Relaxed structures from a DFT study of these cases:
- the step along [1-10] on the (110) surface of RuAl (Pm-3m); unreconstructed, one layer high
- the step along [1-11] on the (110) surface of RuAl (Pm-3m); unreconstructed, one layer high
- the step along [001] on the (110) surface of RuAl (Pm-3m); unreconstructed, one layer high

They can include metastable forms, forms that only their symmetry keeps from distorting, and reference structures, such as a clean host or a free molecule. Many lattices were held, and may come from another functional.

A slab (43 Al and 42 Ru atoms), relaxed in PBEsol:
85
Lattice="4.211 0 0 2.1055 15.0361 0 0 0 29.5" pbc="T T F"
Al 4.211 13.358 6.145
Ru 2.105 14.799 6.26
Al 2.105 1.214 6.47
Ru 4.211 2.669 6.671
Al 2.105 4.134 6.858
Ru 4.211 5.592 7.067
Al 2.105 7.058 7.252
Ru 4.211 8.523 7.481
Al 2.105 9.978 7.636
Ru 4.211 11.455 7.822
Al 2.105 12.969 8.058
Ru 4.211 14.462 8.346
Al 4.211 0.893 8.531
Ru 2.105 2.373 8.746
Al 4.211 3.84 8.937
Ru 2.105 5.302 9.149
Al 4.211 6.77 9.344
Ru 2.105 8.234 9.544
Al 4.211 9.709 9.749
Ru 2.105 11.188 9.921
Al 4.211 12.65 10.136
Ru 2.105 14.132 10.369
Al 2.105 0.592 10.603
Ru 4.211 2.068 10.805
Al 2.105 3.542 11.017
Ru 4.211 5.01 11.222
Al 2.105 6.485 11.418
Ru 4.211 7.955 11.624
Al 2.105 9.433 11.813
Ru 4.211 10.906 12.025
Al 2.105 12.365 12.229
Ru 4.211 13.847 12.452
Al 4.211 0.289 12.664
Ru 2.105 1.769 12.884
Al 4.211 3.243 13.1
Ru 2.105 4.722 13.299
Al 4.211 6.193 13.511
Ru 2.105 7.665 13.7
Al 4.211 9.141 13.91
Ru 2.105 10.61 14.111
Al 4.211 12.083 14.324
Ru 2.105 13.564 14.533
Al 2.105 0 14.75
Ru 4.211 1.472 14.967
Al 2.105 2.953 15.176
Ru 4.211 4.426 15.389
Al 2.105 5.895 15.59
Ru 4.211 7.371 15.8
Al 2.105 8.843 15.989
Ru 4.211 10.314 16.201
Al 2.105 11.793 16.4
Ru 4.211 13.268 16.616
Al 2.105 14.747 16.836
Ru 2.105 1.189 17.048
Al 4.211 2.671 17.271
Ru 2.105 4.13 17.475
Al 4.211 5.603 17.687
Ru 2.105 7.082 17.876
Al 4.211 8.551 18.082
Ru 2.105 10.026 18.278
Al 4.211 11.494 18.483
Ru 2.105 12.968 18.695
Al 4.211 14.444 18.897
Ru 4.211 0.905 19.131
Al 2.105 2.386 19.364
Ru 4.211 3.848 19.579
Al 2.105 5.327 19.751
Ru 4.211 6.802 19.956
Al 2.105 8.266 20.156
Ru 4.211 9.734 20.351
Al 2.105 11.196 20.563
Ru 4.211 12.663 20.754
Al 2.105 14.143 20.969
Ru 2.105 0.574 21.154
Al 4.211 2.068 21.442
Ru 2.105 3.581 21.678
Al 4.211 5.058 21.864
Ru 2.105 6.513 22.019
Al 4.211 7.978 22.248
Ru 2.105 9.444 22.433
Al 4.211 10.902 22.642
Ru 2.105 12.367 22.829
Al 4.211 13.822 23.03
Ru 4.211 0.237 23.24
Al 2.105 1.678 23.355

A slab (31 Al and 30 Ru atoms), relaxed in PBEsol:
61
Lattice="4.211 0 0 2.1055 15.0361 0 0 0 24.5" pbc="T T F"
Al 4.211 0.971 6.147
Ru 2.105 2.406 6.265
Al 4.211 3.858 6.47
Ru 2.105 5.31 6.666
Al 4.211 6.776 6.86
Ru 2.105 8.238 7.061
Al 4.211 9.715 7.257
Ru 2.105 11.191 7.482
Al 4.211 12.647 7.649
Ru 2.105 14.117 7.827
Al 2.105 0.587 8.071
Ru 4.211 2.079 8.352
Al 2.105 3.543 8.533
Ru 4.211 5.019 8.749
Al 2.105 6.487 8.928
Ru 4.211 7.955 9.145
Al 2.105 9.426 9.33
Ru 4.211 10.895 9.549
Al 2.105 12.375 9.75
Ru 4.211 13.849 9.939
Al 4.211 0.275 10.145
Ru 2.105 1.752 10.377
Al 4.211 3.238 10.61
Ru 2.105 4.721 10.807
Al 4.211 6.194 11.011
Ru 2.105 7.665 11.207
Al 4.211 9.136 11.412
Ru 2.105 10.614 11.614
Al 4.211 12.098 11.825
Ru 2.105 13.571 12.033
Al 2.105 0 12.25
Ru 4.211 1.465 12.467
Al 2.105 2.938 12.675
Ru 4.211 4.423 12.886
Al 2.105 5.9 13.088
Ru 4.211 7.371 13.293
Al 2.105 8.842 13.489
Ru 4.211 10.316 13.693
Al 2.105 11.798 13.89
Ru 4.211 13.284 14.123
Al 2.105 14.761 14.355
Ru 2.105 1.187 14.561
Al 4.211 2.661 14.75
Ru 2.105 4.141 14.951
Al 4.211 5.61 15.17
Ru 2.105 7.081 15.355
Al 4.211 8.549 15.572
Ru 2.105 10.017 15.751
Al 4.211 11.493 15.967
Ru 2.105 12.957 16.148
Al 4.211 14.449 16.429
Ru 4.211 0.919 16.673
Al 2.105 2.39 16.851
Ru 4.211 3.845 17.018
Al 2.105 5.321 17.243
Ru 4.211 6.798 17.439
Al 2.105 8.26 17.64
Ru 4.211 9.726 17.834
Al 2.105 11.178 18.03
Ru 4.211 12.63 18.235
Al 2.105 14.065 18.353

A slab (21 Al and 21 Ru atoms), relaxed in PBEsol:
42
Lattice="5.1574 0 0 -1.7191 6.4324 0 0 0 27.9" pbc="T T F"
Al 2.388 2.791 6.067
Ru -0.171 2.829 6.182
Ru 3.487 4.996 6.809
Al 0.926 5.098 6.825
Al 0.958 0.883 7.546
Ru 3.567 0.954 7.452
Ru 1.699 3.213 8.424
Al 4.275 3.242 8.492
Ru 0.016 5.526 9.181
Al 2.589 5.517 9.17
Al 2.622 1.37 9.925
Ru 0.035 1.366 9.95
Al 0.842 3.677 10.787
Ru 3.414 3.677 10.794
Ru 1.71 5.972 11.55
Al -0.864 5.969 11.567
Ru 1.722 1.829 12.335
Al 4.306 1.826 12.342
Ru -0.016 4.133 13.166
Al 2.559 4.14 13.175
Ru 0 0 13.95
Al 2.579 0 13.95
Al 0.879 2.293 14.725
Ru 3.454 2.3 14.734
Al -0.867 4.606 15.558
Ru 1.716 4.603 15.565
Al 4.302 0.464 16.333
Ru 1.728 0.461 16.35
Ru 0.024 2.756 17.106
Al 2.596 2.756 17.113
Ru 3.403 5.066 17.95
Al 0.817 5.062 17.975
Al 0.849 0.915 18.73
Ru 3.422 0.906 18.719
Al -0.837 3.191 19.408
Ru 1.74 3.22 19.476
Ru -0.129 5.479 20.448
Al 2.48 5.549 20.354
Al 2.513 1.334 21.075
Ru -0.049 1.436 21.091
Ru 3.609 3.604 21.718
Al 1.05 3.641 21.833

A slab (15 Al and 15 Ru atoms), relaxed in PBEsol:
30
Lattice="5.1574 0 0 -1.7191 6.4324 0 0 0 23.1" pbc="T T F"
Al 4.103 3.239 6.057
Ru 1.546 3.281 6.177
Ru 0.051 5.439 6.796
Al 2.65 5.552 6.81
Ru 0.119 1.406 7.44
Al 2.671 1.331 7.528
Ru 3.412 3.667 8.417
Al 0.83 3.696 8.49
Al -0.848 5.971 9.159
Ru 1.74 5.98 9.168
Ru 1.769 1.825 9.933
Al 4.354 1.826 9.905
Ru -0.02 4.143 10.796
Al 2.562 4.145 10.785
Ru 0 0 11.55
Al 2.579 0 11.55
Al 0.876 2.287 12.315
Ru 3.459 2.289 12.304
Al -0.915 4.607 13.195
Ru 1.669 4.607 13.167
Ru 1.698 0.452 13.932
Al 4.286 0.461 13.941
Al 2.608 2.736 14.61
Ru 0.027 2.765 14.683
Al 0.767 5.101 15.572
Ru 3.319 5.026 15.66
Al 0.788 0.88 16.29
Ru 3.387 0.993 16.304
Ru 1.892 3.151 16.923
Al -0.664 3.193 17.043

A slab (30 Al and 30 Ru atoms), relaxed in PBEsol:
60
Lattice="5.1574 0 0 1.7191 8.7658 0 0 0 28.9" pbc="T T F"
Al 3.26 0.895 6.067
Ru 0.702 0.92 6.169
Al 1.769 3.24 6.616
Ru 4.341 3.167 6.606
Al 5.146 5.561 7.137
Ru 2.568 5.563 7.18
Ru 6.138 7.931 7.594
Al 3.538 7.894 7.715
Ru 2.542 1.518 8.374
Al 5.121 1.555 8.422
Ru 0.869 3.899 8.933
Al 3.448 3.874 8.908
Ru 4.31 6.224 9.477
Al 1.723 6.254 9.485
Al 5.195 8.573 10.021
Ru 2.611 8.592 10.06
Al 1.703 2.203 10.678
Ru 4.278 2.189 10.678
Ru 2.572 4.552 11.234
Al 5.153 4.551 11.247
Al 3.433 6.903 11.819
Ru 6.006 6.915 11.813
Ru 2.577 0.495 12.383
Al 5.16 0.495 12.4
Ru 0.847 2.862 13.001
Al 3.423 2.866 12.998
Al 1.716 5.225 13.565
Ru 4.293 5.224 13.573
Ru 2.568 7.582 14.163
Al 5.146 7.595 14.162
Al 1.731 1.171 14.738
Ru 4.308 1.184 14.737
Ru 2.584 3.542 15.327
Al 5.161 3.54 15.335
Al 3.453 5.9 15.902
Ru 6.03 5.904 15.899
Al 1.716 8.271 16.5
Ru 4.299 8.271 16.517
Ru 0.87 1.851 17.087
Al 3.444 1.862 17.081
Al 1.724 4.215 17.653
Ru 4.305 4.214 17.666
Ru 2.598 6.576 18.222
Al 5.174 6.563 18.222
Ru 4.265 0.174 18.84
Al 1.682 0.193 18.879
Ru 2.566 2.542 19.423
Al 5.154 2.512 19.415
Al 3.428 4.892 19.992
Ru 6.008 4.867 19.967
Al 1.756 7.211 20.478
Ru 4.334 7.248 20.526
Al 3.339 0.872 21.185
Ru 0.739 0.835 21.306
Ru 4.309 3.203 21.72
Al 1.73 3.205 21.763
Al 5.107 5.526 22.284
Ru 2.535 5.599 22.294
Ru 6.174 7.846 22.731
Al 3.617 7.871 22.833

A slab (22 Al and 22 Ru atoms), relaxed in PBEsol:
44
Lattice="5.1574 0 0 1.7191 8.7658 0 0 0 24.3" pbc="T T F"
Al 5.003 1.565 6.111
Ru 2.448 1.609 6.2
Ru 0.936 3.835 6.648
Al 3.523 3.916 6.652
Al 1.713 6.236 7.176
Ru 4.292 6.239 7.215
Ru 2.683 8.6 7.637
Al 5.244 8.576 7.749
Ru 4.274 2.193 8.415
Al 1.695 2.216 8.458
Al 5.177 4.553 8.939
Ru 2.597 4.567 8.964
Al 3.436 6.933 9.524
Ru 6.025 6.906 9.513
Ru 2.619 0.503 10.103
Al 5.202 0.48 10.066
Ru 0.847 2.871 10.711
Al 3.428 2.874 10.717
Al 1.726 5.232 11.268
Ru 4.301 5.228 11.264
Ru 2.579 7.596 11.868
Al 5.16 7.584 11.858
Al 1.716 1.182 12.442
Ru 4.297 1.169 12.432
Ru 2.576 3.538 13.036
Al 5.151 3.534 13.032
Al 3.448 5.891 13.583
Ru 6.029 5.895 13.589
Al 1.675 8.286 14.234
Ru 4.257 8.262 14.197
Al 3.441 1.833 14.776
Ru 0.852 1.86 14.787
Ru 4.28 4.198 15.336
Al 1.7 4.212 15.361
Al 5.181 6.55 15.842
Ru 2.602 6.573 15.885
Al 1.632 0.189 16.551
Ru 4.193 0.165 16.663
Ru 2.584 2.527 17.085
Al 5.163 2.53 17.124
Al 3.354 4.85 17.648
Ru 5.941 4.931 17.652
Ru 4.428 7.156 18.1
Al 1.874 7.201 18.189

A slab (38 Al and 38 Ru atoms), relaxed in PBEsol:
76
Lattice="5.1574 0 0 0 11.1412 0 0 0 29" pbc="T T F"
Al 3.277 0.451 6.08
Ru 0.721 0.498 6.172
Ru 4.364 2.741 6.512
Al 1.794 2.836 6.511
Al 0.014 5.151 6.913
Ru 2.602 5.19 6.946
Ru 0.85 7.531 7.403
Al 3.436 7.577 7.365
Ru 4.405 9.952 7.701
Al 1.802 9.911 7.806
Ru 2.55 1.196 8.35
Al 5.128 1.22 8.403
Ru 0.863 3.59 8.79
Al 3.443 3.585 8.768
Al 1.736 5.965 9.224
Ru 4.317 5.964 9.217
Ru 2.587 8.349 9.658
Al 0 8.357 9.664
Ru 0.889 10.728 10.123
Al 3.473 10.717 10.089
Al 1.701 1.994 10.618
Ru 4.276 1.988 10.621
Ru 2.575 4.373 11.056
Al 5.152 4.378 11.063
Ru 0.854 6.76 11.508
Al 3.439 6.758 11.5
Al 1.717 9.14 11.964
Ru 4.291 9.149 11.955
Ru 2.575 0.385 12.414
Al 5.156 0.386 12.425
Ru 0.851 2.781 12.902
Al 3.426 2.781 12.909
Al 1.713 5.17 13.351
Ru 4.29 5.171 13.351
Ru 2.576 7.557 13.8
Al 5.156 7.561 13.802
Ru 0.855 9.948 14.268
Al 3.432 9.952 14.269
Al 1.725 1.189 14.731
Ru 4.303 1.193 14.732
Al 0.001 3.58 15.198
Ru 2.581 3.584 15.2
Ru 0.868 5.97 15.649
Al 3.444 5.971 15.649
Al 1.731 8.36 16.091
Ru 4.306 8.361 16.098
Al 0.002 10.755 16.575
Ru 2.582 10.756 16.586
Ru 0.867 1.992 17.045
Al 3.44 2.001 17.036
Al 1.719 4.383 17.5
Ru 4.303 4.381 17.492
Al 0.006 6.763 17.937
Ru 2.582 6.768 17.944
Al 3.456 9.147 18.382
Ru 0.881 9.153 18.379
Al 1.684 0.424 18.911
Ru 4.269 0.414 18.877
Al 0 2.784 19.336
Ru 2.57 2.792 19.342
Ru 0.84 5.177 19.783
Al 3.421 5.176 19.776
Al 1.715 7.556 20.232
Ru 4.294 7.551 20.21
Al 0.029 9.921 20.597
Ru 2.607 9.945 20.65
Al 3.355 1.23 21.194
Ru 0.752 1.189 21.299
Al 1.721 3.565 21.635
Ru 4.307 3.611 21.597
Ru 2.555 5.951 22.054
Al 5.143 5.99 22.087
Al 3.363 8.305 22.489
Ru 0.794 8.4 22.488
Ru 4.436 10.643 22.828
Al 1.881 10.69 22.92

A slab (28 Al and 28 Ru atoms), relaxed in PBEsol:
56
Lattice="5.1574 0 0 0 11.1412 0 0 0 24.4" pbc="T T F"
Al 4.976 1.249 6.085
Ru 2.418 1.303 6.173
Ru 0.921 3.539 6.512
Al 3.511 3.638 6.509
Al 1.73 5.95 6.904
Ru 4.317 5.995 6.935
Ru 2.556 8.332 7.396
Al 5.144 8.383 7.362
Ru 0.943 10.756 7.708
Al 3.5 10.715 7.81
Al 1.682 2.02 8.407
Ru 4.258 2 8.354
Al 0.002 4.389 8.759
Ru 2.578 4.39 8.786
Ru 0.884 6.765 9.206
Al 3.462 6.768 9.21
Al 1.715 9.165 9.662
Ru 4.303 9.155 9.658
Al 0.031 0.38 10.101
Ru 2.607 0.389 10.13
Ru 0.84 2.796 10.625
Al 3.421 2.792 10.623
Ru 4.3 5.174 11.049
Al 1.719 5.18 11.06
Al 0.012 7.559 11.481
Ru 2.583 7.561 11.493
Al 3.446 9.947 11.969
Ru 0.864 9.954 11.968
Al 1.711 1.194 12.431
Ru 4.293 1.187 12.432
Ru 2.574 3.58 12.907
Al 5.145 3.582 12.919
Al 3.439 5.961 13.34
Ru 0.857 5.967 13.351
Al 1.737 8.349 13.777
Ru 4.317 8.346 13.775
Ru 2.55 10.752 14.27
Al 5.126 10.761 14.299
Ru 0.854 1.986 14.742
Al 3.442 1.977 14.738
Al 1.695 4.373 15.19
Ru 4.274 4.376 15.194
Ru 2.579 6.751 15.614
Al 5.155 6.752 15.641
Ru 0.899 9.142 16.046
Al 3.476 9.121 15.993
Al 1.657 0.426 16.59
Ru 4.214 0.385 16.692
Al 0.013 2.758 17.038
Ru 2.601 2.809 17.004
Ru 0.84 5.146 17.465
Al 3.428 5.191 17.496
Al 1.646 7.503 17.891
Ru 4.236 7.602 17.888
Ru 2.739 9.838 18.227
Al 0.182 9.892 18.315

A slab (47 Al and 47 Ru atoms), relaxed in PBEsol:
94
Lattice="5.1574 0 0 -1.7191 13.5364 0 0 0 29.4" pbc="T T F"
Al 2.411 12.497 6.092
Ru -0.145 12.546 6.181
Ru 0.051 1.269 6.437
Al 2.64 1.362 6.438
Al 0.867 3.697 6.761
Ru 3.452 3.728 6.791
Al 4.296 6.117 7.14
Ru 1.715 6.103 7.165
Ru -0.026 8.499 7.539
Al 2.559 8.514 7.503
Ru 3.542 10.91 7.761
Al 0.942 10.882 7.873
Ru 1.681 13.326 8.33
Al -0.898 13.351 8.38
Ru 1.717 2.2 8.688
Al 4.298 2.185 8.666
Ru 0.003 4.579 9.033
Al 2.583 4.594 9.037
Al 0.866 6.98 9.409
Ru 3.447 6.989 9.412
Al -0.857 9.389 9.777
Ru 1.731 9.376 9.769
Al 2.609 11.761 10.123
Ru 0.027 11.774 10.157
Ru -0.024 0.656 10.571
Al 2.557 0.662 10.57
Al 0.848 3.061 10.932
Ru 3.428 3.057 10.922
Ru 1.714 5.458 11.292
Al 4.294 5.452 11.292
Ru -0.011 7.849 11.669
Al 2.573 7.855 11.668
Al 0.865 10.243 12.041
Ru 3.44 10.255 12.034
Al -0.865 12.651 12.428
Ru 1.711 12.65 12.417
Ru 1.7 1.529 12.822
Al 4.275 1.526 12.827
Ru -0.009 3.925 13.192
Al 2.57 3.929 13.192
Al 0.854 6.329 13.568
Ru 3.432 6.326 13.56
Al -0.864 8.73 13.938
Ru 1.713 8.728 13.939
Ru 0.004 11.128 14.31
Al 2.584 11.13 14.307
Ru 0 0 14.7
Al 2.579 0 14.7
Al 0.854 2.406 15.093
Ru 3.434 2.408 15.09
Ru 1.725 4.808 15.461
Al 4.302 4.807 15.462
Ru 0.007 7.21 15.84
Al 2.585 7.208 15.832
Al 0.868 9.607 16.208
Ru 3.448 9.611 16.208
Al -0.837 12.011 16.573
Ru 1.739 12.008 16.578
Ru 1.727 0.886 16.983
Al 4.303 0.886 16.972
Ru -0.001 3.282 17.366
Al 2.573 3.293 17.359
Al 0.866 5.681 17.732
Ru 3.449 5.687 17.731
Al -0.856 8.084 18.108
Ru 1.724 8.079 18.108
Ru 0.01 10.48 18.478
Al 2.591 10.475 18.468
Al 0.881 12.874 18.83
Ru 3.462 12.88 18.829
Ru 3.412 1.762 19.243
Al 0.829 1.775 19.277
Al 4.296 4.147 19.623
Ru 1.707 4.161 19.631
Ru -0.009 6.548 19.988
Al 2.573 6.556 19.991
Al 0.855 8.942 20.363
Ru 3.435 8.958 20.367
Ru 1.721 11.336 20.712
Al -0.86 11.351 20.734
Al 4.336 0.185 21.02
Ru 1.757 0.21 21.07
Al 2.496 2.654 21.527
Ru -0.103 2.626 21.639
Al 0.88 5.022 21.897
Ru 3.464 5.038 21.861
Ru 1.723 7.433 22.235
Al -0.857 7.419 22.26
Ru -0.014 9.808 22.609
Al 2.571 9.839 22.639
Al 0.798 12.175 22.962
Ru 3.387 12.267 22.963
Ru 3.583 0.991 23.219
Al 1.028 1.039 23.308

A slab (34 Al and 34 Ru atoms), relaxed in PBEsol:
68
Lattice="5.1574 0 0 -1.7191 13.5364 0 0 0 24.5" pbc="T T F"
Al 4.99 1.043 6.102
Ru 2.435 1.094 6.183
Al 3.507 3.436 6.45
Ru 0.919 3.352 6.453
Al 1.742 5.779 6.774
Ru 4.326 5.798 6.8
Al 0.01 8.19 7.14
Ru 2.588 8.188 7.165
Ru 0.831 10.575 7.541
Al 3.417 10.599 7.505
Ru -0.776 12.992 7.774
Al 1.783 12.964 7.88
Ru 4.262 1.864 8.345
Al 1.684 1.886 8.389
Al 0 4.261 8.678
Ru 2.577 4.27 8.702
Ru 0.863 6.653 9.044
Al 3.444 6.67 9.037
Ru -0.846 9.067 9.409
Al 1.733 9.056 9.403
Al -0.005 11.474 9.783
Ru 2.584 11.461 9.773
Al 0.028 0.305 10.14
Ru 2.604 0.318 10.171
Ru 0.846 2.738 10.581
Al 3.427 2.736 10.586
Al 1.711 5.139 10.946
Ru 4.291 5.137 10.932
Al 0.005 7.532 11.295
Ru 2.584 7.535 11.292
Ru 0.866 9.93 11.66
Al 3.45 9.935 11.657
Ru -0.855 12.344 12.055
Al 1.726 12.333 12.054
Al 1.712 1.204 12.446
Ru 4.293 1.192 12.445
Al -0.012 3.601 12.843
Ru 2.573 3.606 12.84
Ru 0.854 6.001 13.208
Al 3.433 6.004 13.205
Ru -0.853 8.399 13.568
Al 1.727 8.398 13.554
Al 0.011 10.801 13.914
Ru 2.592 10.799 13.919
Ru 0.834 13.218 14.329
Al 3.41 13.231 14.36
Ru 0.855 2.076 14.727
Al 3.443 2.062 14.717
Al 1.706 4.481 15.097
Ru 4.284 4.47 15.091
Al -0.006 6.867 15.463
Ru 2.575 6.884 15.456
Ru 0.862 9.266 15.798
Al 3.438 9.275 15.822
Al 1.754 11.65 16.111
Ru -0.824 11.673 16.155
Al 1.655 0.572 16.62
Ru 4.214 0.545 16.726
Al 0.022 2.937 16.995
Ru 2.608 2.961 16.959
Ru 0.85 5.348 17.335
Al 3.429 5.346 17.36
Ru -0.888 7.738 17.7
Al 1.696 7.757 17.726
Ru 2.519 10.185 18.047
Al -0.069 10.101 18.05
Ru 1.003 12.443 18.317
Al -1.552 12.493 18.398

A slab (12 Al and 13 Ru atoms), relaxed in PBEsol:
25
Lattice="2.9776 0 0 0 6.6581 0 0 0 28" pbc="T T F"
Ru 0 2.592 6.225
Al 1.489 4.718 6.73
Ru 0 0.146 7.279
Al 1.489 2.051 8.144
Ru 0 4.049 8.684
Al 1.489 6.042 9.292
Ru 0 1.338 10.049
Al 1.489 3.353 10.687
Ru 0 5.344 11.304
Al 1.489 0.663 12.025
Ru 0 2.661 12.669
Al 1.489 4.664 13.321
Ru 0 0 14
Al 1.489 1.994 14.679
Ru 0 3.997 15.331
Al 1.489 5.995 15.975
Ru 0 1.314 16.696
Al 1.489 3.305 17.313
Ru 0 5.32 17.951
Al 1.489 0.617 18.708
Ru 0 2.609 19.316
Al 1.489 4.607 19.856
Ru 0 6.512 20.721
Al 1.489 1.941 21.27
Ru 0 4.066 21.775

A slab (9 Al and 10 Ru atoms), relaxed in PBEsol:
19
Lattice="2.9776 0 0 0 6.6581 0 0 0 24" pbc="T T F"
Ru 0 1.892 6.209
Al 1.489 4.02 6.722
Ru 0 6.104 7.271
Al 1.489 1.36 8.13
Ru 0 3.354 8.678
Al 1.489 5.35 9.291
Ru 0 0.66 10.036
Al 1.489 2.67 10.688
Ru 0 4.668 11.313
Al 1.489 0 12
Ru 0 1.99 12.687
Al 1.489 3.988 13.312
Ru 0 5.998 13.964
Al 1.489 1.308 14.709
Ru 0 3.304 15.322
Al 1.489 5.298 15.87
Ru 0 0.554 16.729
Al 1.489 2.638 17.278
Ru 0 4.766 17.791

A slab (10 Al and 9 Ru atoms), relaxed in PBEsol:
19
Lattice="2.9776 0 0 0 6.6581 0 0 0 24" pbc="T T F"
Al 1.489 2.171 6.162
Ru 0 4.049 6.713
Al 1.489 5.995 7.353
Ru 0 1.301 7.963
Al 1.489 3.333 8.694
Ru 0 5.331 9.353
Al 1.489 0.665 9.995
Ru 0 2.66 10.677
Al 1.489 4.663 11.331
Ru 0 0 12
Al 1.489 1.995 12.669
Ru 0 3.998 13.323
Al 1.489 5.993 14.005
Ru 0 1.327 14.647
Al 1.489 3.325 15.306
Ru 0 5.357 16.037
Al 1.489 0.663 16.647
Ru 0 2.609 17.287
Al 1.489 4.487 17.838

A slab (21 Al and 22 Ru atoms), relaxed in PBEsol:
43
Lattice="2.9776 0 0 0 10.7359 0 0 0 29.3" pbc="T T F"
Ru 0 10.191 6.195
Al 1.489 1.613 6.46
Ru 0 3.713 6.824
Al 1.489 5.841 7.202
Ru 0 7.986 7.535
Al 1.489 9.983 8.197
Ru 0 1.274 8.492
Al 1.489 3.34 8.875
Ru 0 5.407 9.245
Al 1.489 7.452 9.641
Ru 0 9.499 10.161
Al 1.489 0.848 10.548
Ru 0 2.903 10.928
Al 1.489 4.963 11.317
Ru 0 7.014 11.725
Al 1.489 9.062 12.208
Ru 0 0.396 12.586
Al 1.489 2.475 12.983
Ru 0 4.543 13.402
Al 1.489 6.603 13.815
Ru 0 8.659 14.26
Al 1.489 0 14.65
Ru 0 2.077 15.04
Al 1.489 4.133 15.485
Ru 0 6.193 15.898
Al 1.489 8.26 16.317
Ru 0 10.34 16.714
Al 1.489 1.674 17.092
Ru 0 3.722 17.575
Al 1.489 5.773 17.983
Ru 0 7.833 18.372
Al 1.489 9.888 18.752
Ru 0 1.237 19.139
Al 1.489 3.283 19.659
Ru 0 5.329 20.055
Al 1.489 7.396 20.425
Ru 0 9.462 20.808
Al 1.489 0.753 21.103
Ru 0 2.75 21.765
Al 1.489 4.895 22.098
Ru 0 7.023 22.476
Al 1.489 9.123 22.84
Ru 0 0.545 23.105

A slab (15 Al and 16 Ru atoms), relaxed in PBEsol:
31
Lattice="2.9776 0 0 0 10.7359 0 0 0 24.4" pbc="T T F"
Ru 0 1.11 6.236
Al 1.489 3.261 6.502
Ru 0 5.35 6.868
Al 1.489 7.48 7.231
Ru 0 9.624 7.556
Al 1.489 0.891 8.224
Ru 0 2.916 8.543
Al 1.489 4.983 8.923
Ru 0 7.05 9.277
Al 1.489 9.097 9.66
Ru 0 0.414 10.175
Al 1.489 2.487 10.607
Ru 0 4.55 10.981
Al 1.489 6.623 11.34
Ru 0 8.679 11.741
Al 1.489 0 12.2
Ru 0 2.057 12.659
Al 1.489 4.113 13.06
Ru 0 6.186 13.419
Al 1.489 8.248 13.793
Ru 0 10.322 14.225
Al 1.489 1.638 14.74
Ru 0 3.686 15.123
Al 1.489 5.753 15.477
Ru 0 7.82 15.857
Al 1.489 9.845 16.176
Ru 0 1.112 16.844
Al 1.489 3.256 17.169
Ru 0 5.386 17.532
Al 1.489 7.475 17.898
Ru 0 9.626 18.164

A slab (22 Al and 21 Ru atoms), relaxed in PBEsol:
43
Lattice="2.9776 0 0 0 10.7359 0 0 0 29.3" pbc="T T F"
Al 1.489 10.56 6.111
Ru 0 1.762 6.449
Al 1.489 3.77 6.844
Ru 0 5.781 7.265
Al 1.489 7.824 7.637
Ru 0 9.869 7.981
Al 1.489 1.246 8.491
Ru 0 3.309 8.907
Al 1.489 5.369 9.312
Ru 0 7.434 9.7
Al 1.489 9.498 10.082
Ru 0 0.823 10.53
Al 1.489 2.883 10.942
Ru 0 4.945 11.362
Al 1.489 7.009 11.753
Ru 0 9.068 12.152
Al 1.489 0.393 12.585
Ru 0 2.461 12.997
Al 1.489 4.53 13.421
Ru 0 6.601 13.823
Al 1.489 8.671 14.229
Ru 0 0 14.65
Al 1.489 2.065 15.071
Ru 0 4.135 15.477
Al 1.489 6.206 15.879
Ru 0 8.274 16.303
Al 1.489 10.343 16.715
Ru 0 1.668 17.148
Al 1.489 3.726 17.547
Ru 0 5.791 17.938
Al 1.489 7.853 18.358
Ru 0 9.913 18.77
Al 1.489 1.238 19.218
Ru 0 3.302 19.6
Al 1.489 5.367 19.988
Ru 0 7.426 20.393
Al 1.489 9.49 20.809
Ru 0 0.867 21.319
Al 1.489 2.912 21.663
Ru 0 4.955 22.035
Al 1.489 6.966 22.456
Ru 0 8.974 22.851
Al 1.489 0.175 23.189

A slab (16 Al and 15 Ru atoms), relaxed in PBEsol:
31
Lattice="2.9776 0 0 0 10.7359 0 0 0 24.4" pbc="T T F"
Al 1.489 1.471 6.134
Ru 0 3.411 6.463
Al 1.489 5.416 6.86
Ru 0 7.427 7.283
Al 1.489 9.476 7.655
Ru 0 0.783 8.003
Al 1.489 2.902 8.508
Ru 0 4.971 8.934
Al 1.489 7.03 9.335
Ru 0 9.095 9.723
Al 1.489 0.419 10.117
Ru 0 2.483 10.549
Al 1.489 4.542 10.959
Ru 0 6.605 11.385
Al 1.489 8.677 11.784
Ru 0 0 12.2
Al 1.489 2.059 12.616
Ru 0 4.13 13.015
Al 1.489 6.194 13.441
Ru 0 8.253 13.851
Al 1.489 10.317 14.283
Ru 0 1.641 14.677
Al 1.489 3.706 15.065
Ru 0 5.765 15.466
Al 1.489 7.834 15.892
Ru 0 9.953 16.397
Al 1.489 1.26 16.745
Ru 0 3.309 17.117
Al 1.489 5.32 17.54
Ru 0 7.325 17.937
Al 1.489 9.265 18.266

A slab (29 Al and 30 Ru atoms), relaxed in PBEsol:
59
Lattice="2.9776 0 0 0 14.888 0 0 0 29.3" pbc="T T F"
Ru 0 13.87 6.242
Al 1.489 1.138 6.376
Ru 0 3.238 6.643
Al 1.489 5.345 6.921
Ru 0 7.45 7.233
Al 1.489 9.585 7.472
Ru 0 11.732 7.698
Al 1.489 13.761 8.245
Ru 0 0.919 8.436
Al 1.489 2.999 8.71
Ru 0 5.07 9.004
Al 1.489 7.149 9.291
Ru 0 9.245 9.542
Al 1.489 11.316 9.822
Ru 0 13.39 10.238
Al 1.489 0.606 10.507
Ru 0 2.683 10.774
Al 1.489 4.763 11.078
Ru 0 6.839 11.372
Al 1.489 8.923 11.634
Ru 0 10.997 11.928
Al 1.489 13.072 12.303
Ru 0 0.277 12.564
Al 1.489 2.373 12.854
Ru 0 4.459 13.169
Al 1.489 6.541 13.466
Ru 0 8.624 13.735
Al 1.489 10.709 14.034
Ru 0 12.79 14.371
Al 1.489 0 14.65
Ru 0 2.098 14.929
Al 1.489 4.179 15.266
Ru 0 6.264 15.565
Al 1.489 8.347 15.834
Ru 0 10.429 16.131
Al 1.489 12.515 16.446
Ru 0 14.611 16.736
Al 1.489 1.816 16.997
Ru 0 3.891 17.372
Al 1.489 5.965 17.666
Ru 0 8.049 17.928
Al 1.489 10.125 18.222
Ru 0 12.205 18.526
Al 1.489 14.282 18.793
Ru 0 1.498 19.062
Al 1.489 3.572 19.478
Ru 0 5.643 19.758
Al 1.489 7.739 20.009
Ru 0 9.818 20.296
Al 1.489 11.889 20.59
Ru 0 13.969 20.864
Al 1.489 1.127 21.055
Ru 0 3.156 21.602
Al 1.489 5.303 21.828
Ru 0 7.438 22.067
Al 1.489 9.543 22.379
Ru 0 11.65 22.657
Al 1.489 13.75 22.924
Ru 0 1.018 23.058
